Relaxed structures from a DFT study of a Si vacancy near the interface of pseudomorphic Si0.75Ge0.25 on Si(001)

They can include metastable forms and reference structures, such as a clean host or a free molecule. Learned potentials proposed many of the starting structures, and made any amorphous part.

A periodic cell (Ge60Si419, charge +2), relaxed in HSE06:
479
Lattice="12.174 12.174 0 -12.174 12.174 0 0 0 32.9198" pbc="T T T"
Si -0.611 1.854 0.689
Ge -1.832 5.474 0.713
Si 1.829 6.684 0.705
Si -6.705 7.926 0.704
Si 5.469 7.927 0.703
Ge -3.054 9.135 0.711
Ge 9.121 9.136 0.711
Ge 0.63 10.308 0.687
Si -7.903 11.564 0.713
Si 4.27 11.567 0.713
Si -4.259 12.772 0.683
Si 7.915 12.774 0.684
Si -0.61 14.029 0.689
Si -9.137 15.204 0.708
Si 3.037 15.206 0.709
Si -5.494 16.462 0.685
Si 6.679 16.463 0.687
Ge -1.829 17.649 0.712
Si 1.83 18.857 0.707
Ge 0.63 22.48 0.688
Si 6.107 6.111 2.049
Ge 0.013 0.025 2.084
Si -1.206 3.63 2.104
Si 2.405 4.848 2.056
Si -6.068 6.11 2.053
Si -2.423 7.309 2.118
Si 1.231 8.478 2.105
Si -7.317 9.738 2.087
Si 4.857 9.74 2.084
Si -3.704 10.979 2.085
Si 8.47 10.98 2.085
Ge 0.014 12.2 2.084
Si -8.515 13.388 2.077
Si 3.659 13.39 2.079
Ge -4.864 14.617 2.079
Ge 7.31 14.618 2.081
Si -1.204 15.807 2.104
Si 2.405 17.023 2.059
Si -2.421 19.485 2.118
Si 1.231 20.651 2.107
Ge 4.249 5.496 3.433
Si -4.262 6.71 3.436
Ge 4.249 17.67 3.437
Si -4.262 18.885 3.433
Si -3.01 3.027 3.479
Si 0.602 4.275 3.457
Si -0.592 7.894 3.474
Si -9.134 9.134 3.465
Si 3.04 9.138 3.462
Si -5.503 10.351 3.461
Si 6.669 10.355 3.458
Ge -1.869 11.569 3.494
Ge 10.305 11.569 3.497
Si -10.309 12.783 3.465
Si 1.864 12.786 3.467
Si -6.704 13.967 3.457
Si 5.47 13.971 3.461
Si -3.009 15.202 3.474
Si 0.602 16.45 3.46
Si -0.591 20.068 3.478
Si 3.61 7.32 4.834
Si -4.878 8.514 4.79
Si 7.296 8.517 4.783
Si -1.2 9.709 4.825
Si -9.707 10.974 4.822
Si 2.468 10.976 4.822
Si -6.086 12.176 4.838
Si 6.089 12.178 4.838
Ge -3.64 17.052 4.849
Si 3.61 19.493 4.841
Si -1.199 21.885 4.83
Ge 1.208 2.433 4.866
Ge -3.642 4.878 4.854
Si 0.004 6.077 4.852
Si -2.454 13.418 4.894
Si 9.719 13.415 4.899
Ge 1.209 14.61 4.872
Ge -7.305 15.798 4.871
Ge 4.869 15.8 4.878
Si 0.005 18.251 4.858
Si 1.821 6.683 6.219
Ge -6.693 7.881 6.206
Ge 5.48 7.885 6.198
Ge -3.034 9.077 6.205
Ge 0.619 10.373 6.22
Si -7.913 11.614 6.198
Si 4.261 11.622 6.198
Si -4.286 12.812 6.221
Si 7.884 12.813 6.229
Si 1.822 18.855 6.228
Ge -3.04 21.251 6.202
Ge 0.623 22.544 6.227
Si -0.639 1.825 6.274
Si 3.03 3.046 6.281
Si -1.788 5.465 6.253
Si -0.643 14 6.275
Si 3.03 15.224 6.288
Si -5.465 16.422 6.258
Si 6.708 16.425 6.267
Si -1.791 17.635 6.253
Si -0.001 0.032 7.65
Si -1.217 3.65 7.639
Si 2.427 4.877 7.613
Si -2.449 7.241 7.624
Si 1.206 8.499 7.575
Ge -7.293 9.785 7.599
Ge 4.884 9.789 7.591
Ge -3.633 10.975 7.614
Ge 8.541 10.969 7.619
Si 0 12.204 7.646
Si -8.519 13.397 7.616
Si 3.658 13.4 7.622
Si -4.869 14.612 7.617
Si 7.304 14.613 7.625
Si -1.217 15.827 7.645
Si 2.43 17.052 7.627
Si -6.093 18.224 7.614
Si 6.08 18.224 7.629
Si -2.449 19.42 7.619
Si 1.209 20.672 7.584
Si 0.619 4.269 8.999
Si 4.261 5.443 8.973
Si -4.269 6.648 8.978
Ge -0.612 7.922 9.008
Ge 3.002 9.156 8.989
Si -5.463 10.353 9.001
Si 6.702 10.355 9.009
Si -1.797 11.575 9.027
Si 10.377 11.574 9.031
Si -10.333 12.804 8.996
Si 1.835 12.806 8.991
Si -6.695 14.019 8.972
Si 5.477 14.03 8.984
Si -3.053 15.195 9.001
Si 9.129 15.206 9.001
Si 0.615 16.437 9.004
Si 4.262 17.617 8.994
Si -4.276 18.814 8.972
Ge -0.621 20.086 9.007
Ge 3.005 21.317 9.004
Si 1.243 2.461 10.36
Si -3.69 4.843 10.355
Si 0.024 6.065 10.386
Ge 3.658 7.27 10.382
Ge -4.861 8.503 10.38
Ge 7.328 8.491 10.379
Si -1.222 9.764 10.418
Si -9.803 10.985 10.379
Si 2.375 10.988 10.375
Ge -6.057 12.2 10.378
Ge 6.121 12.204 10.383
Si -2.441 13.384 10.374
Si 9.731 13.387 10.369
Si 1.258 14.627 10.362
Si -7.308 15.818 10.36
Si 4.869 15.818 10.388
Si -3.68 17.024 10.354
Si 0.03 18.248 10.386
Ge 3.658 19.441 10.413
Si -1.222 21.932 10.414
Ge -1.855 5.521 11.741
Ge -0.577 13.966 11.747
Ge -1.851 17.674 11.741
Ge -0.578 1.79 11.752
Si 1.826 6.701 11.796
Si -6.676 7.873 11.8
Si 5.463 7.882 11.805
Si -3.041 9.166 11.782
Si 9.132 9.163 11.791
Si 0.609 10.345 11.771
Ge -7.953 11.573 11.763
Ge 4.219 11.584 11.763
Si -4.224 12.799 11.788
Si 7.957 12.807 11.795
Si -9.101 15.216 11.763
Si 3.048 15.228 11.764
Si -5.5 16.401 11.751
Si 6.69 16.435 11.76
Si 1.808 18.841 11.8
Si 0.603 22.51 11.776
Si 2.354 4.833 13.087
Si -2.486 7.346 13.147
Si 1.231 8.528 13.134
Si -4.843 14.625 13.134
Si 7.335 14.636 13.129
Si -5.978 18.263 13.089
Si -2.485 19.504 13.131
Si 1.23 20.69 13.126
Ge -1.211 3.664 13.161
Ge -7.303 9.711 13.189
Ge 4.884 9.724 13.194
Si -3.648 10.975 13.158
Si 8.531 10.976 13.16
Si 0.014 12.13 13.169
Si -8.571 13.407 13.155
Si 3.618 13.416 13.154
Ge -1.209 15.826 13.182
Si 2.452 17.034 13.155
Si 6.094 18.238 13.164
Si 0.008 24.301 13.169
Si -4.279 6.721 14.534
Ge -0.629 7.95 14.516
Si 3.046 9.025 14.542
Si -1.821 11.556 14.52
Si 10.352 11.556 14.527
Si -10.352 12.741 14.524
Si 1.844 12.711 14.519
Ge 5.486 14.01 14.532
Ge -6.726 14.086 14.513
Si -3.075 15.247 14.543
Si 0.659 16.413 14.529
Si 4.264 17.652 14.532
Ge -0.628 20.107 14.524
Si -3.073 3.087 14.554
Si 0.659 4.261 14.569
Si -5.458 10.394 14.551
Si 6.737 10.364 14.558
Si -4.273 18.873 14.571
Si 3.009 21.274 14.559
Ge 1.223 2.4 15.933
Si -3.669 4.905 15.914
Ge 0.001 6.084 15.943
Si 3.682 7.217 15.93
Si 7.319 8.538 15.915
Si -4.872 8.551 15.908
Si -1.234 9.776 15.929
Si -9.748 10.937 15.906
Si 2.449 10.892 15.911
Si -6.108 12.2 15.932
Si 6.088 12.156 15.929
Ge -2.453 13.394 15.914
Ge 9.715 13.398 15.916
Ge 1.242 14.564 15.925
Si 4.874 15.858 15.927
Si -7.337 15.968 15.908
Si -3.648 17.054 15.921
Ge 0.026 18.231 15.936
Si 3.657 19.467 15.911
Si -1.229 21.943 15.93
Si -0.628 1.828 17.33
Si 3.063 3.098 17.287
Si -1.862 5.468 17.309
Si 1.867 6.665 17.309
Si -6.695 7.927 17.267
Si 5.503 7.885 17.263
Si -3.052 9.139 17.281
Si 0.609 10.347 17.274
Si 4.257 11.544 17.27
Si -7.93 11.568 17.268
Si -4.301 12.783 17.303
Si 7.878 12.772 17.313
Si -0.613 13.996 17.318
Si 3.081 15.221 17.304
Si -5.49 16.493 17.267
Si 6.695 16.454 17.285
Si -1.839 17.639 17.307
Si 1.867 18.873 17.314
Si -3.037 21.305 17.292
Si 0.605 22.53 17.283
Si -6.088 6.104 18.643
Si -2.442 7.314 18.648
Si 1.234 8.532 18.638
Si -7.308 9.745 18.639
Si 4.857 9.726 18.633
Si -8.503 13.403 18.63
Si 3.663 13.379 18.645
Si -4.898 14.623 18.633
Si 7.295 14.619 18.648
Si 1.223 20.704 18.647
Si -1.233 3.656 18.671
Si 2.435 4.866 18.694
Si 6.097 6.102 18.674
Si -3.666 10.956 18.652
Si 8.515 10.95 18.657
Si 0.003 12.167 18.655
Si 12.171 12.17 18.659
Si -1.223 15.822 18.665
Si 2.446 17.038 18.664
Si -2.43 19.479 18.652
Si 0.594 4.263 20.03
Si 4.269 5.484 20.03
Si -4.266 6.705 20.01
Si -0.603 7.906 19.996
Si -9.129 9.142 20.007
Si 3.047 9.127 20.011
Si -5.488 10.349 20.009
Si 6.691 10.33 20.006
Si -1.831 11.561 20.005
Si 10.343 11.561 20.017
Si -10.345 12.803 19.997
Si 1.831 12.782 20.006
Si -6.7 14.011 20.012
Si 5.479 13.996 20.012
Si -3.061 15.225 20.004
Si 9.116 15.215 20.021
Si 0.61 16.437 20.014
Si 4.269 17.658 20.015
Si -4.248 18.879 20.026
Si -0.601 20.088 20.008
Si 1.214 2.436 21.377
Si -3.659 4.875 21.371
Si -0.004 6.095 21.378
Si 3.652 7.309 21.382
Si -4.875 8.526 21.373
Si 7.303 8.523 21.382
Si -1.215 9.736 21.361
Si -9.732 10.972 21.361
Si 2.438 10.96 21.37
Si -6.087 12.177 21.368
Si 6.085 12.166 21.365
Si -2.446 13.39 21.361
Si 9.734 13.388 21.374
Si 1.217 14.608 21.368
Si -7.304 15.829 21.383
Si 4.87 15.826 21.371
Si -3.653 17.044 21.377
Si 0.003 18.264 21.372
Si 3.653 19.486 21.369
Si -1.217 21.91 21.372
Si -0.614 1.825 22.733
Si 3.039 3.048 22.736
Si -1.832 5.481 22.731
Si 1.823 6.7 22.737
Si -6.698 7.916 22.732
Si 5.478 7.915 22.74
Si -3.042 9.129 22.726
Si 9.133 9.132 22.736
Si 0.607 10.348 22.725
Si -7.914 11.574 22.729
Si 4.262 11.565 22.73
Si -4.262 12.782 22.729
Si 7.91 12.774 22.731
Si -0.615 14.002 22.721
Si 3.042 15.22 22.729
Si -5.476 16.435 22.739
Si 6.693 16.434 22.733
Si -1.823 17.653 22.731
Si 1.828 18.875 22.73
Si 0.611 22.531 22.723
Si -0.002 0.001 24.092
Si -1.22 3.654 24.09
Si 2.431 4.873 24.094
Si -6.09 6.088 24.09
Si 6.086 6.087 24.097
Si -2.438 7.305 24.091
Si 1.214 8.527 24.093
Si -7.305 9.744 24.088
Si 4.869 9.742 24.094
Si -3.65 10.956 24.088
Si 8.522 10.956 24.097
Si -0.005 12.176 24.084
Si -8.523 13.395 24.093
Si 3.65 13.394 24.087
Si -4.868 14.606 24.093
Si 7.302 14.604 24.087
Si -1.217 15.826 24.089
Si 2.434 17.047 24.088
Si -2.435 19.477 24.092
Si 1.219 20.703 24.086
Si -4.263 6.695 25.45
Si -9.131 9.136 25.447
Si -5.478 10.348 25.448
Si -1.827 11.567 25.45
Si 1.822 12.786 25.445
Si 5.476 13.999 25.448
Si 9.128 15.214 25.448
Si 0.609 16.437 25.448
Si 4.259 17.653 25.448
Si -0.608 20.091 25.448
Si 0.605 4.264 25.452
Si 4.259 5.479 25.452
Si -0.612 7.915 25.451
Si 3.041 9.135 25.451
Si 6.695 10.347 25.454
Si 10.348 11.567 25.455
Si -10.35 12.787 25.451
Si -6.696 14 25.45
Si -3.042 15.216 25.451
Si -4.259 18.868 25.453
Si 1.216 2.439 26.812
Si -3.657 4.865 26.808
Si -0.004 6.089 26.812
Si 3.65 7.307 26.807
Si -4.869 8.521 26.808
Si 7.306 8.521 26.811
Si -1.219 9.741 26.811
Si -9.739 10.961 26.808
Si 2.432 10.962 26.807
Si -6.088 12.173 26.809
Si 6.084 12.174 26.81
Si -2.434 13.392 26.814
Si 9.739 13.393 26.814
Si 1.217 14.612 26.808
Si -7.305 15.826 26.809
Si 4.868 15.826 26.806
Si -3.654 17.04 26.811
Si -0.001 18.264 26.809
Si 3.65 19.481 26.804
Si -1.217 21.914 26.812
Si -0.608 1.831 28.174
Si 3.045 3.046 28.17
Si -1.831 5.474 28.169
Si 1.826 6.699 28.168
Si -6.697 7.91 28.162
Si 5.478 7.91 28.164
Si -3.045 9.133 28.17
Si 9.13 9.133 28.171
Si 0.61 10.351 28.168
Si -7.915 11.567 28.17
Si 4.257 11.568 28.17
Si -4.264 12.783 28.169
Si 7.909 12.783 28.17
Si -0.606 14.004 28.172
Si 3.045 15.219 28.168
Si -5.482 16.432 28.171
Si 6.691 16.431 28.169
Si -1.828 17.649 28.168
Si 1.827 18.873 28.166
Si 0.611 22.524 28.168
Si -1.219 3.654 29.537
Si 2.436 4.874 29.527
Si 6.078 6.084 29.527
Si -2.442 7.301 29.523
Si 1.22 8.526 29.528
Si -7.302 9.735 29.521
Si 4.871 9.736 29.52
Si -3.654 10.96 29.531
Si 8.52 10.96 29.531
Si -12.169 12.176 29.527
Si 0.005 12.177 29.527
Si -8.522 13.395 29.532
Si 3.652 13.396 29.532
Si -4.875 14.605 29.532
Si 7.298 14.606 29.532
Si -1.217 15.828 29.536
Si 2.437 17.048 29.525
Si 6.077 18.258 29.525
Si -2.44 19.475 29.524
Si 1.221 20.699 29.527
Si 0.616 4.265 30.89
Si 4.255 5.48 30.897
Si -4.273 6.696 30.881
Si -0.612 7.907 30.875
Si -9.12 9.125 30.887
Si 3.054 9.126 30.887
Si -5.484 10.349 30.886
Si 6.69 10.351 30.886
Si -1.823 11.574 30.883
Si 10.351 11.574 30.883
Si -10.346 12.783 30.892
Si 1.828 12.784 30.892
Si -6.7 14.001 30.9
Si 5.473 14.002 30.901
Si -3.049 15.214 30.89
Si 9.123 15.213 30.891
Si 0.617 16.439 30.889
Si 4.255 17.654 30.896
Si -4.272 18.871 30.881
Si -0.61 20.082 30.875
Si -3.681 4.867 32.234
Si 0.019 6.097 32.243
Si -4.901 8.515 32.239
Si 7.274 8.516 32.238
Si -1.222 9.735 32.216
Si -9.698 10.96 32.237
Si 2.475 10.961 32.237
Si -3.679 17.041 32.234
Si 0.02 18.272 32.242
Si -1.221 21.909 32.216
Si 1.22 2.437 32.252
Si 3.649 7.304 32.264
Si -6.088 12.17 32.256
Si 6.085 12.172 32.256
Si -2.431 13.393 32.256
Si 9.742 13.393 32.256
Si 1.22 14.612 32.252
Si -7.318 15.827 32.261
Si 4.856 15.828 32.262
Si 3.649 19.478 32.265

A periodic cell (Ge60Si419, charge +1, net moment 1 μB), relaxed in HSE06:
479
Lattice="12.174 12.174 0 -12.174 12.174 0 0 0 32.9198" pbc="T T T"
Si -0.61 1.856 0.689
Ge -1.831 5.477 0.712
Si 1.83 6.685 0.706
Si -6.706 7.926 0.704
Si 5.469 7.927 0.704
Ge -3.054 9.135 0.711
Ge 9.121 9.134 0.711
Ge 0.631 10.308 0.687
Si -7.904 11.564 0.713
Si 4.271 11.566 0.713
Si -4.259 12.772 0.683
Si 7.915 12.774 0.684
Si -0.609 14.029 0.69
Si -9.136 15.205 0.708
Si 3.039 15.205 0.709
Si -5.494 16.461 0.686
Si 6.68 16.464 0.687
Ge -1.829 17.647 0.713
Si 1.83 18.856 0.707
Ge 0.63 22.48 0.687
Ge 0.014 0.026 2.082
Si -1.205 3.634 2.102
Si 2.406 4.85 2.057
Si -6.068 6.111 2.053
Si 6.108 6.11 2.051
Si -2.423 7.311 2.119
Si 1.232 8.479 2.107
Si -7.317 9.738 2.086
Si 4.857 9.74 2.085
Si -3.704 10.979 2.085
Si 8.471 10.98 2.084
Ge 0.015 12.199 2.085
Si -8.513 13.388 2.077
Si 3.662 13.39 2.078
Ge -4.862 14.617 2.08
Ge 7.311 14.619 2.08
Si -1.202 15.805 2.105
Si 2.407 17.022 2.059
Si -2.42 19.483 2.118
Si 1.232 20.65 2.106
Ge 4.25 5.496 3.435
Si -4.263 6.711 3.437
Ge 4.249 17.67 3.439
Si -4.26 18.884 3.433
Si -3.009 3.03 3.476
Si 0.603 4.276 3.456
Si -0.593 7.895 3.475
Si -9.133 9.134 3.465
Si 3.04 9.138 3.465
Si -5.504 10.352 3.46
Si 6.67 10.355 3.459
Ge -1.868 11.569 3.495
Ge 10.306 11.569 3.494
Si -10.308 12.783 3.464
Si 1.867 12.785 3.466
Si -6.703 13.967 3.459
Si 5.471 13.971 3.46
Si -3.007 15.201 3.476
Si 0.606 16.449 3.461
Si -0.589 20.066 3.476
Si 3.611 7.321 4.836
Si -4.879 8.516 4.791
Si 7.298 8.518 4.783
Si -1.2 9.71 4.827
Si -9.705 10.973 4.82
Si 2.468 10.977 4.824
Si -6.082 12.175 4.839
Si 6.09 12.178 4.838
Si 3.611 19.493 4.843
Si -1.197 21.884 4.825
Ge 1.209 2.434 4.864
Ge -3.644 4.878 4.854
Si 0.003 6.078 4.852
Si -2.45 13.418 4.896
Si 9.72 13.419 4.892
Ge 1.214 14.608 4.872
Ge -7.302 15.798 4.873
Ge 4.869 15.799 4.88
Ge -3.636 17.052 4.851
Si 0.01 18.252 4.858
Si 1.82 6.685 6.218
Ge -6.693 7.882 6.21
Ge 5.482 7.885 6.199
Ge -3.037 9.081 6.206
Ge 0.617 10.376 6.223
Si -7.911 11.612 6.197
Si 4.263 11.622 6.199
Si -4.282 12.811 6.224
Si 7.888 12.818 6.223
Si 1.826 18.857 6.231
Ge -3.035 21.253 6.199
Ge 0.624 22.541 6.223
Si -0.639 1.823 6.269
Si 3.031 3.046 6.279
Si -1.791 5.465 6.25
Si -0.636 13.997 6.274
Si 3.032 15.223 6.292
Si -5.461 16.422 6.26
Si 6.708 16.424 6.271
Si -1.785 17.636 6.252
Si -0.002 0.028 7.644
Si -1.223 3.647 7.632
Si 2.429 4.878 7.61
Si -2.454 7.243 7.62
Si 1.207 8.501 7.575
Ge -7.291 9.788 7.604
Ge 4.887 9.791 7.592
Ge -3.628 10.976 7.624
Ge 8.545 10.977 7.61
Si -8.515 13.396 7.612
Si 3.657 13.398 7.627
Si -4.862 14.611 7.617
Si 7.301 14.609 7.628
Si -1.208 15.823 7.639
Si 2.432 17.052 7.63
Si -6.088 18.225 7.614
Si 6.08 18.223 7.632
Si -2.444 19.422 7.613
Si 1.213 20.675 7.589
Si -0.002 12.204 7.656
Si 0.614 4.267 8.986
Si 4.262 5.443 8.97
Si -4.269 6.649 8.981
Ge -0.62 7.928 9.001
Ge 3.005 9.153 8.988
Si -5.461 10.357 9.008
Si 6.714 10.359 8.999
Si -1.796 11.577 9.045
Si 10.38 11.573 9.028
Si -10.333 12.797 8.985
Si 1.835 12.803 8.999
Si -6.692 14.021 8.968
Si 5.476 14.022 8.994
Si -3.039 15.196 8.994
Si 9.127 15.203 9.001
Si 0.617 16.438 9.007
Si 4.263 17.616 9
Si -4.263 18.819 8.963
Ge -0.617 20.088 9.007
Ge 3.009 21.324 9.013
Si 1.233 2.452 10.339
Si -3.673 17.019 10.336
Si -3.692 4.841 10.357
Si 0.01 6.065 10.366
Ge 3.674 7.274 10.379
Ge -4.858 8.504 10.385
Ge 7.329 8.5 10.362
Si -1.215 9.76 10.433
Si -9.796 10.996 10.39
Si 2.378 10.981 10.382
Ge -6.055 12.207 10.383
Ge 6.116 12.189 10.393
Si -2.447 13.391 10.388
Si 9.728 13.383 10.369
Si 1.256 14.625 10.367
Si -7.294 15.821 10.354
Si 4.867 15.814 10.393
Si 0.029 18.248 10.389
Ge 3.66 19.443 10.418
Si -1.221 21.934 10.416
Ge -0.578 1.787 11.749
Ge -1.857 5.524 11.741
Si -9.106 15.202 11.727
Si -5.478 16.429 11.727
Ge -1.854 17.676 11.738
Si 1.814 6.709 11.762
Si -6.675 7.88 11.806
Si 5.503 7.866 11.783
Si -3.043 9.172 11.791
Si 9.134 9.158 11.784
Si 0.624 10.328 11.791
Ge -7.947 11.598 11.781
Ge 4.219 11.551 11.784
Si -4.237 12.82 11.81
Si 7.955 12.799 11.798
Ge -0.577 13.962 11.758
Si 3.047 15.216 11.771
Si 6.688 16.434 11.763
Si 1.809 18.84 11.802
Si 0.606 22.513 11.776
Si 2.28 4.808 12.998
Si 7.335 14.632 13.13
Si -4.873 14.663 13.141
Si -6.072 18.224 13.1
Si -2.496 19.5 13.138
Si 1.233 20.692 13.129
Ge -1.207 3.666 13.159
Si -2.485 7.349 13.152
Si 1.257 8.502 13.155
Ge -7.298 9.725 13.195
Ge 4.882 9.668 13.203
Si -3.653 10.988 13.164
Si 8.527 10.965 13.161
Si 0.02 12.119 13.175
Si -8.567 13.442 13.173
Si 3.617 13.396 13.159
Ge -1.217 15.827 13.185
Si 2.449 17.028 13.157
Si 6.093 18.242 13.167
Si 0.009 24.302 13.173
Si -4.284 6.739 14.538
Ge -0.621 7.942 14.521
Si -1.821 11.557 14.525
Si 10.35 11.552 14.526
Si 1.862 12.654 14.53
Si -10.352 12.752 14.527
Ge 5.486 14 14.534
Si -3.089 15.258 14.546
Si 0.659 16.395 14.531
Si 4.262 17.65 14.533
Si -4.304 18.862 14.529
Ge -0.63 20.102 14.515
Si -3.073 3.091 14.555
Si 0.666 4.263 14.575
Si 3.104 8.851 14.585
Si 6.733 10.343 14.56
Si -5.474 10.45 14.561
Ge -6.783 14.264 14.555
Si 3.012 21.281 14.559
Ge 1.237 2.409 15.947
Si -3.671 4.914 15.914
Si 3.778 6.888 15.928
Si 7.306 8.507 15.911
Si -4.881 8.583 15.905
Si -1.23 9.772 15.93
Si 2.478 10.791 15.896
Si -9.746 10.945 15.906
Si 6.085 12.14 15.927
Si -6.14 12.297 15.917
Ge -2.462 13.401 15.912
Ge 9.714 13.398 15.916
Ge 1.248 14.531 15.919
Si 4.872 15.852 15.926
Si -7.46 16.289 15.921
Si -3.677 17.069 15.916
Ge 0.022 18.223 15.932
Si 3.655 19.469 15.91
Si -1.232 21.936 15.928
Ge 0.018 6.085 15.958
Si -0.626 1.831 17.328
Si 3.071 3.125 17.31
Si -1.859 5.468 17.308
Si 1.891 6.654 17.33
Si -6.696 7.934 17.265
Si 5.489 7.855 17.269
Si -3.053 9.143 17.28
Si 0.619 10.334 17.274
Si 4.253 11.522 17.267
Si -7.929 11.588 17.267
Si -4.313 12.797 17.301
Si 7.874 12.767 17.309
Si -0.615 13.992 17.315
Si 3.078 15.212 17.302
Si -5.519 16.511 17.273
Si 6.693 16.453 17.283
Si -1.854 17.638 17.298
Si 1.863 18.871 17.31
Si -3.048 21.295 17.282
Si 0.603 22.531 17.279
Si -6.089 6.106 18.639
Si -2.443 7.315 18.646
Si 1.238 8.516 18.639
Si 4.857 9.702 18.625
Si -7.308 9.757 18.631
Si -3.672 10.964 18.645
Si 0.006 12.159 18.647
Si -8.508 13.421 18.631
Si 3.659 13.365 18.637
Si -4.911 14.643 18.624
Si 7.29 14.615 18.646
Si 1.224 20.705 18.644
Si -1.238 3.655 18.675
Si 2.406 4.859 18.731
Si 8.512 10.942 18.652
Si 12.17 12.171 18.658
Si -1.228 15.823 18.658
Si 2.443 17.034 18.659
Si -6.059 18.283 18.703
Si -2.429 19.478 18.651
Si 4.267 5.484 20.036
Si -4.266 6.703 20.009
Si -0.602 7.905 19.995
Si -9.128 9.146 20.002
Si 3.045 9.127 20.013
Si -5.488 10.349 20.008
Si 6.685 10.323 19.999
Si -1.833 11.562 19.997
Si 10.34 11.558 20.012
Si -10.345 12.806 19.995
Si 1.828 12.781 20.003
Si -6.7 14.012 20.014
Si 5.473 13.99 20.007
Si -3.068 15.228 19.997
Si 9.11 15.211 20.02
Si 0.605 16.438 20.009
Si 4.267 17.657 20.01
Si -4.235 18.884 20.044
Si -0.601 20.089 20.005
Si 0.574 4.257 20.056
Si 1.207 2.428 21.387
Si -3.663 4.873 21.37
Si -0.015 6.097 21.388
Si 3.65 7.309 21.385
Si -4.876 8.525 21.371
Si 7.306 8.528 21.389
Si -1.219 9.735 21.356
Si -9.735 10.974 21.359
Si 2.436 10.959 21.367
Si -6.088 12.178 21.366
Si 6.083 12.16 21.36
Si -2.448 13.394 21.352
Si 9.73 13.384 21.373
Si 1.214 14.609 21.363
Si -7.305 15.828 21.387
Si 4.866 15.823 21.365
Si -3.647 17.042 21.383
Si 0.003 18.265 21.37
Si 3.652 19.488 21.363
Si -1.218 21.911 21.37
Si -0.62 1.818 22.739
Si 3.037 3.046 22.738
Si -1.841 5.481 22.738
Si 1.819 6.701 22.738
Si -6.7 7.915 22.73
Si 5.477 7.916 22.741
Si -3.044 9.129 22.724
Si 9.134 9.136 22.741
Si 0.604 10.349 22.721
Si -7.914 11.573 22.727
Si 4.26 11.566 22.728
Si -4.261 12.781 22.726
Si 7.906 12.771 22.729
Si -0.618 14.003 22.717
Si 3.039 15.221 22.725
Si -5.476 16.434 22.74
Si 6.689 16.432 22.73
Si -1.819 17.652 22.735
Si 1.828 18.877 22.727
Si 0.611 22.531 22.722
Si -1.223 3.652 24.092
Si 2.429 4.872 24.094
Si 6.086 6.087 24.096
Si -2.444 7.307 24.094
Si 1.211 8.528 24.092
Si -7.307 9.744 24.086
Si 4.868 9.744 24.094
Si -3.651 10.956 24.086
Si 8.522 10.958 24.1
Si -0.007 12.177 24.08
Si 12.169 12.171 24.096
Si -8.525 13.393 24.093
Si 3.65 13.395 24.084
Si -4.867 14.605 24.091
Si 7.301 14.603 24.086
Si -1.215 15.824 24.09
Si 2.433 17.047 24.086
Si 6.082 18.261 24.088
Si -2.435 19.477 24.092
Si 1.217 20.703 24.085
Si -9.132 9.136 25.446
Si 3.039 9.136 25.449
Si -5.48 10.348 25.446
Si -1.827 11.567 25.448
Si 1.821 12.787 25.442
Si -6.696 13.999 25.449
Si 5.475 13.999 25.447
Si -3.042 15.215 25.45
Si 9.125 15.213 25.449
Si 0.61 16.437 25.449
Si 4.258 17.653 25.448
Si -0.608 20.09 25.449
Si 0.603 4.263 25.452
Si 4.258 5.479 25.451
Si -4.267 6.695 25.451
Si -0.614 7.915 25.451
Si 6.694 10.348 25.455
Si 10.346 11.566 25.46
Si -10.351 12.785 25.452
Si -4.26 18.868 25.453
Si 1.215 2.438 26.812
Si -3.658 4.866 26.808
Si -0.005 6.089 26.811
Si 3.649 7.307 26.805
Si -4.872 8.523 26.808
Si 7.305 8.52 26.811
Si -1.22 9.742 26.81
Si -9.741 10.96 26.809
Si 2.432 10.963 26.806
Si -6.09 12.172 26.808
Si 6.083 12.175 26.81
Si -2.434 13.392 26.813
Si 9.738 13.394 26.817
Si 1.218 14.612 26.808
Si -7.306 15.825 26.807
Si 4.868 15.826 26.805
Si -3.654 17.039 26.81
Si -0.002 18.263 26.809
Si 3.649 19.481 26.803
Si -1.219 21.912 26.814
Si -0.608 1.831 28.175
Si 3.044 3.046 28.169
Si -1.832 5.475 28.168
Si 1.825 6.699 28.167
Si -6.699 7.911 28.163
Si 5.477 7.91 28.163
Si -3.047 9.134 28.169
Si 9.129 9.131 28.173
Si 0.609 10.351 28.166
Si -7.916 11.567 28.17
Si 4.257 11.569 28.17
Si -4.265 12.782 28.168
Si 7.908 12.783 28.171
Si -0.606 14.004 28.171
Si 3.046 15.219 28.168
Si -5.483 16.431 28.17
Si 6.69 16.432 28.17
Si -1.829 17.648 28.168
Si 1.826 18.873 28.166
Si 0.61 22.523 28.169
Si 0.004 0.002 29.528
Si -1.219 3.656 29.538
Si 2.436 4.874 29.526
Si 6.077 6.083 29.526
Si -2.443 7.302 29.523
Si 1.221 8.527 29.526
Si -7.304 9.735 29.521
Si 4.871 9.736 29.52
Si -3.655 10.96 29.531
Si 8.52 10.96 29.531
Si 0.005 12.176 29.527
Si -8.523 13.395 29.531
Si 3.653 13.396 29.532
Si -4.876 14.605 29.532
Si 7.298 14.607 29.533
Si -1.217 15.827 29.536
Si 2.437 17.047 29.525
Si 6.077 18.259 29.525
Si -2.441 19.473 29.525
Si 1.22 20.698 29.528
Si 0.616 4.267 30.89
Si 4.255 5.48 30.897
Si -4.274 6.698 30.88
Si -0.611 7.909 30.873
Si -9.121 9.125 30.887
Si 3.054 9.126 30.886
Si -5.485 10.35 30.886
Si 6.69 10.35 30.886
Si -1.823 11.574 30.883
Si 10.351 11.574 30.884
Si -10.346 12.784 30.892
Si 1.829 12.784 30.892
Si -6.701 14.001 30.9
Si 5.474 14.002 30.901
Si -3.05 15.212 30.89
Si 9.123 15.215 30.891
Si 0.617 16.438 30.889
Si 4.255 17.654 30.896
Si -4.273 18.869 30.881
Si -0.611 20.08 30.875
Si -3.681 4.868 32.234
Si 0.02 6.1 32.242
Si -4.901 8.515 32.239
Si 7.274 8.515 32.239
Si -1.221 9.736 32.216
Si -9.699 10.96 32.237
Si 2.476 10.961 32.237
Si -3.679 17.039 32.235
Si 0.02 18.27 32.242
Si -1.221 21.908 32.216
Si 1.22 2.439 32.251
Si 3.65 7.305 32.264
Si -6.089 12.171 32.256
Si 6.087 12.171 32.256
Si -2.431 13.392 32.257
Si 9.743 13.393 32.256
Si 1.221 14.612 32.252
Si -7.318 15.828 32.261
Si 4.856 15.829 32.261
Si 3.649 19.478 32.264
